Relaxed crystal structures

Ca10(CO3)(PO4)6 (P1), relaxed in r2SCAN:
{"group": "P1", "cell": {"a": 6.854, "b": 9.375, "c": 9.631, "alpha": 61.23, "beta": 89.21, "gamma": 88.99}, "sites": [["Ca", "1a", 0, 0, 0], ["Ca", "1a", 0.0024, 0.7026, 0.5432], ["Ca", "1a", 0.0038, 0.4707, 0.2615], ["Ca", "1a", 0.2529, 0.0545, 0.6037], ["Ca", "1a", 0.2696, 0.393, 0.9205], ["Ca", "1a", 0.5121, 0.9667, 0.2779], ["Ca", "1a", 0.5136, 0.4456, 0.5399], ["Ca", "1a", 0.5204, 0.7418, 0.0041], ["Ca", "1a", 0.7461, 0.0631, 0.5784], ["Ca", "1a", 0.7724, 0.3968, 0.9435], ["C", "1a", 0.2687, 0.7244, 0.2621], ["P", "1a", 0.008, 0.0829, 0.2965], ["P", "1a", 0.0051, 0.3143, 0.639], ["P", "1a", 0.0192, 0.7489, 0.8642], ["P", "1a", 0.507, 0.1254, 0.8873], ["P", "1a", 0.5057, 0.3582, 0.2286], ["P", "1a", 0.511, 0.6925, 0.667], ["O", "1a", 0.0016, 0.1947, 0.1154], ["O", "1a", 0.0017, 0.3904, 0.7496], ["O", "1a", 0.025, 0.5626, 0.9298], ["O", "1a", 0.1116, 0.6596, 0.3394], ["O", "1a", 0.1896, 0.9716, 0.3502], ["O", "1a", 0.2053, 0.3321, 0.5589], ["O", "1a", 0.222, 0.8175, 0.8556], ["O", "1a", 0.26, 0.8265, 0.1165], ["O", "1a", 0.2981, 0.1345, 0.9403], ["O", "1a", 0.3196, 0.6164, 0.6518], ["O", "1a", 0.3262, 0.4722, 0.175], ["O", "1a", 0.4396, 0.6904, 0.326], ["O", "1a", 0.4984, 0.88, 0.5841], ["O", "1a", 0.5068, 0.2432, 0.4087], ["O", "1a", 0.516, 0.0612, 0.7663], ["O", "1a", 0.5083, 0.2583, 0.1382], ["O", "1a", 0.5501, 0.6158, 0.8473], ["O", "1a", 0.5785, 0.303, 0.8103], ["O", "1a", 0.6393, 0.014, 0.0287], ["O", "1a", 0.6759, 0.6399, 0.5913], ["O", "1a", 0.6887, 0.4666, 0.1744], ["O", "1a", 0.8287, 0.9712, 0.353], ["O", "1a", 0.8455, 0.3912, 0.5108], ["O", "1a", 0.8789, 0.7826, 0.9723], ["O", "1a", 0.9461, 0.8354, 0.6903], ["O", "1a", 0.9663, 0.1285, 0.7304], ["O", "1a", 1.0062, 0.1842, 0.3849]]}

Ca3Al2Hf2SiO12 (I41/acd), relaxed in r2SCAN:
{"group": "I4_1/acd", "origin": 2, "cell": {"a": 12.467, "c": 12.342}, "sites": [["Ca", "8b", 0, 0.25, 0.125], ["Ca", "16e", 0.1253, 0, 0.25], ["Hf", "16c", 0, 0, 0], ["Si", "8a", 0, 0.25, 0.375], ["Al", "16e", 0.3748, 0, 0.25], ["O", "32g", 0.0327, 0.054, 0.6546], ["O", "32g", 0.6537, 0.0327, 0.0507], ["O", "32g", 0.0462, 0.6577, 0.0427]]}

CaAl2S4 (Pnma), relaxed in r2SCAN:
{"group": "Pnma", "cell": {"a": 13.52, "b": 7.402, "c": 6.031}, "sites": [["Ca", "4c", 0.2632, 0.25, 1.0019], ["Al", "4a", 0, 0, 0], ["Al", "4c", 0.0739, 0.25, 0.4076], ["S", "4c", 0.0783, 0.25, 0.7782], ["S", "4c", 0.4298, 0.25, 0.2868], ["S", "8d", 0.142, 0.008, 0.2435]]}

CaAl2S4 (I422), relaxed in r2SCAN:
{"group": "I422", "cell": {"a": 7.238, "c": 5.885}, "sites": [["Ca", "2a", 0, 0, 0], ["Al", "4c", 0, 0.5, 0], ["S", "8j", 0.1672, 0.6672, 0.25]]}
